Relaxed structures: amorphous Co73Zr13C7Fe7

A learned potential made each cell by melting and quenching, and DFT then relaxed it at 0 K.

A cell of the glass, with its volume free (C7Co72Fe7Zr13), relaxed in r2SCAN:
99
Lattice="10.613 0 0 0 10.613 0 0 0 10.613" pbc="T T T"
Co 6.523 8.358 0.163
Co 2.063 9.749 0.324
Co 10.268 10.419 0.287
Co 4.162 8.83 0.399
Co 0.162 7.779 0.618
Zr 8.608 3.608 0.755
Co 3.306 4.27 0.82
C 9.965 1.581 1.117
Co 4.695 6.524 1.126
Co 8.165 0.892 1.208
Fe 5.914 10.508 1.238
Co 5.725 4.268 1.362
Zr 0.969 5.073 1.382
Co 9.153 6.14 1.586
Co 4.232 1.942 1.655
Zr 8.564 8.834 1.778
Co 6.998 6.529 1.99
Co 2.397 7.531 2.043
Co 1.951 0.939 2.223
Co 0.811 9.364 2.244
Co 6.623 2.134 2.294
Co 0.296 2.77 2.316
Co 5.441 8.425 2.367
Co 3.464 9.825 2.517
Co 10.006 0.542 2.761
Co 2.575 3.107 2.83
Co 3.612 5.159 2.899
Co 0.026 7.23 3.032
Co 7.336 4.226 3.34
Co 8.794 2.404 3.407
Fe 9.761 4.579 3.386
Co 5.374 0.556 3.502
Co 5.029 3.226 3.625
Fe 7.805 0.212 3.669
Co 5.688 5.814 3.674
Co 3.898 7.315 3.776
Co 6.929 8.703 4.012
Co 1.102 0.117 4.223
Co 1.802 8.53 4.189
Co 9.826 9.179 4.25
Co 3.271 1.148 4.45
Zr 1.568 5.804 4.503
Zr 8.46 6.514 4.54
Co 6.946 2.171 4.808
Zr 0.698 2.637 4.806
Co 4.417 9.322 4.783
Co 3.298 3.636 5.054
C 2.657 10.008 5.208
Co 9.355 0.907 5.521
Co 8.668 3.623 5.618
Co 6.189 4.361 5.626
Co 4.093 5.723 5.592
Co 6.156 7.017 5.658
Co 0.066 7.621 5.745
C 6.117 8.895 5.69
Co 6.122 0.144 5.879
Co 4.931 2.162 5.945
Fe 2.816 7.996 6.207
Zr 8.271 9.162 6.452
Fe 10.278 5.073 6.591
Zr 0.899 10.08 6.701
Co 3.724 10.586 6.725
Co 1.955 4.575 6.788
Co 2.71 2.188 6.925
Co 7.759 5.484 7.024
Fe 5.015 8.539 7.222
Fe 4.174 3.959 7.483
Zr 7.596 1.722 7.627
Co 5.619 5.957 7.603
Zr 0.127 2.398 7.709
Co 3.359 6.31 7.747
Co 1.136 6.951 7.662
Co 9.353 6.95 7.738
Co 4.902 1.406 8.17
Co 6.282 3.723 8.444
Co 7.052 7.907 8.366
Co 9.401 10.481 8.356
Co 8.942 4.083 8.474
Co 3.096 8.957 8.586
Co 2.379 0.61 8.689
C 0.459 0.491 9.068
Co 1.736 4.397 9.118
Co 0.72 9.121 9.139
Co 5.529 9.984 9.106
C 0.052 7.379 9.274
Co 4.921 7.412 9.338
C 10.481 3.715 9.664
Co 4.545 5.115 9.68
Co 8.995 8.351 9.664
Co 9.42 1.812 9.821
Co 4.058 2.827 9.758
Co 10.171 5.665 9.866
Zr 7.309 5.973 9.923
Co 7.65 10.353 9.869
Zr 2.373 6.908 10.097
Co 6.321 1.91 10.331
C 6.464 3.885 10.267
Co 3.955 0.501 10.449
Zr 1.44 2.161 10.588

A cell of the glass, with its volume free (C7Co72Fe7Zr13), relaxed in r2SCAN:
99
Lattice="10.632 0 0 0 10.632 0 0 0 10.632" pbc="T T T"
Co 1.527 2.716 0.1
Co 8.026 0.275 0.191
Co 3.726 2.006 0.2
Co 6.028 1.75 0.397
Fe 1.974 0.176 0.509
Co 5.217 7.299 0.568
Co 10.289 0.746 0.726
Zr 4.535 4.442 0.713
Co 1.445 8 0.744
Co 3.593 8.937 0.737
Co 7.133 5.912 0.923
Co 6.018 9.843 1.128
Co 8.585 2.333 1.307
C 10.361 3.408 1.311
Fe 9.12 4.926 1.293
Fe 9.644 7.219 1.569
Zr 1.308 5.039 1.713
Co 8.45 9.555 1.889
Co 0.118 9.37 2.004
Co 4.194 0.585 2.195
Co 2.966 2.696 2.193
Co 6.841 3.869 2.203
C 0.97 0.367 2.308
Co 0.616 2.215 2.402
Co 3.373 6.943 2.377
Co 7.062 7.856 2.434
Co 5.563 5.978 2.628
Co 2.448 9.539 2.692
Zr 6.77 1.134 2.869
Fe 4.946 8.895 3.088
Fe 1.105 7.567 3.185
Co 3.951 4.583 3.371
Co 7.929 5.89 3.377
Zr 9.263 3.457 3.595
Zr 9.635 0.392 3.827
Co 2.054 1.081 3.812
Co 10.224 5.859 3.813
Co 9.472 8.282 3.789
Co 4.249 2.253 4.117
Co 1.893 3.576 4.153
Co 6.207 4.109 4.431
Co 7.249 9.187 4.398
Co 2.231 5.823 4.461
Co 3.053 8.073 4.541
Co 3.455 10.365 4.794
Co 0.985 9.64 4.925
Co 5.647 0.388 4.95
Zr 5.778 6.683 5.043
Co 7.612 2.163 5.133
C 7.726 0.305 5.154
Co 0.543 2.075 5.222
Co 8.436 7.209 5.523
Co 0.139 4.366 5.65
Co 3.883 4.371 5.712
Co 8.341 4.866 5.819
Co 5.046 8.871 5.829
Zr 0.481 7.231 5.998
Co 5.433 2.452 6.108
Co 9.044 9.509 6.07
Co 2.872 2.365 6.192
C 7.036 3.491 6.298
Co 3.401 6.699 6.389
Co 1.574 0.546 6.742
Co 2.573 8.902 6.745
Co 1.914 4.892 6.94
Co 6.988 0.527 6.977
Zr 9.35 1.759 6.996
Fe 5.761 4.868 6.95
Co 7.04 8.754 7.175
Zr 4.274 0.217 7.288
Fe 7.522 6.484 7.6
Co 0.293 9.469 7.573
Co 1.055 2.89 7.729
Co 10.088 5.254 7.749
Co 7.743 4.038 8.078
Co 9.46 7.68 8.117
Co 3.798 5.309 8.306
Co 1.572 7.305 8.477
Zr 4.684 7.916 8.459
Co 8.792 10.134 8.531
Zr 5.11 2.87 8.598
Co 2.643 1.582 8.837
Co 0.469 0.757 9.038
Co 2.229 9.61 9.045
Co 7.629 1.812 9.05
Co 6.365 10.359 9.124
Co 1.684 4.681 9.308
Co 6.174 5.564 9.316
C 9.333 1.057 9.553
Zr 9.852 3.37 9.716
Co 8.578 5.736 9.688
C 4.504 6.133 9.855
Co 4.286 0.01 9.975
Co 0.066 6.449 10.059
Zr 7.651 8.197 10.107
Co 10.447 9.112 10.098
C 5.394 9.006 10.232
Co 7.187 3.749 10.447
Co 2.772 6.468 10.437

A cell of the glass, with its volume free (C7Co74Fe7Zr13), relaxed in r2SCAN:
101
Lattice="10.7038 0 0 0 10.7038 0 0 0 10.7038" pbc="T T T"
Co 9.413 6.103 0.029
Co 5.713 8.11 0.029
Co 3.653 3.75 0.106
Zr 1.732 9.939 0.119
Zr 1.529 6.128 0.334
Co 7.886 3.849 0.567
Co 10.566 3.96 0.733
Co 4.357 9.965 0.861
Co 8.875 0.62 1.406
Co 3.32 1.499 1.414
Fe 5.977 2.301 1.447
Co 6.734 10.407 1.407
Co 3.607 7.743 1.485
Co 10.015 7.672 1.568
Co 0.697 1.441 1.677
Co 2.01 3.481 1.663
Co 7.636 7.674 1.689
Zr 6.099 5.482 1.89
Co 3.583 5.285 2.043
Co 10.587 9.942 2.004
Co 9.013 2.67 2.238
Co 8.97 5.178 2.163
Co 1.384 8.06 2.369
Co 5.65 8.665 2.52
Co 0.543 5.63 2.69
Co 4.363 3.228 2.837
C 2.332 6.495 2.832
Co 5.026 0.507 2.922
Co 8.5 9.401 3.006
Zr 2.485 10.205 3.141
Fe 0.318 3.399 3.22
Co 7.12 3.501 3.337
Co 7.412 1.021 3.358
C 7.761 5.33 3.639
Co 2.515 1.99 3.691
Co 6.729 7.07 3.992
Zr 10.237 0.969 4.173
Zr 9.342 6.939 4.199
Zr 4.021 7.455 4.172
Co 0.258 9.066 4.248
Zr 2.567 4.676 4.39
Co 5.533 2.084 4.54
Co 5.132 4.876 4.507
Co 1.401 7.071 4.535
Co 9.276 4.038 4.592
C 8.193 0.47 5.037
Zr 6.513 9.582 5.04
Fe 4.159 0.024 5.141
Co 7.779 2.334 5.431
Co 0.981 2.827 5.409
Co 7.288 5.052 5.461
Co 9.046 9.488 5.467
Co 2.281 9.005 5.649
Co 0.364 5.293 5.66
Co 3.707 2.787 5.835
Co 2.131 0.774 5.851
Co 5.666 6.806 6.122
Co 7.922 7.572 6.353
Co 5.908 3.49 6.549
Co 0.366 10.193 6.473
Co 0.02 7.717 6.563
Co 4.484 8.694 6.743
Co 9.195 0.923 6.821
Co 4.246 5.068 6.849
Co 9.097 5.53 6.811
Fe 2.366 6.673 6.779
Co 9.866 3.37 6.892
C 3.325 10.185 6.933
C 2.304 2.321 6.996
Co 1.847 4.209 7.131
Zr 5.36 0.978 7.459
Co 0.617 1.804 7.675
Co 6.944 5.758 7.746
Co 7.764 2.69 7.774
Co 9.173 9.172 7.782
Fe 1.947 8.908 7.983
Co 0.35 5.832 8.24
Fe 6.647 8.548 8.162
Co 7.775 0.126 8.432
Fe 2.572 0.657 8.395
Co 3.515 2.932 8.412
Co 4.959 6.871 8.465
Co 8.889 7.02 8.552
C 1.817 7.021 8.769
Co 0.172 10.462 8.778
Co 2.988 5.368 8.894
Co 4.152 9.619 8.883
Co 9.043 4.53 9.025
Zr 5.785 4.019 9.328
Co 1.036 3.865 9.375
Co 0.247 7.994 9.465
C 7.862 3.094 9.578
Co 3.168 7.834 9.838
Co 6.066 10.26 9.827
Zr 9.755 1.87 9.907
Co 4.383 1.318 10.107
Co 7.107 6.361 10.137
Co 7.159 1.49 10.334
Co 1.821 1.914 10.259
Zr 8.64 9.136 10.458
Co 4.45 6.047 10.654
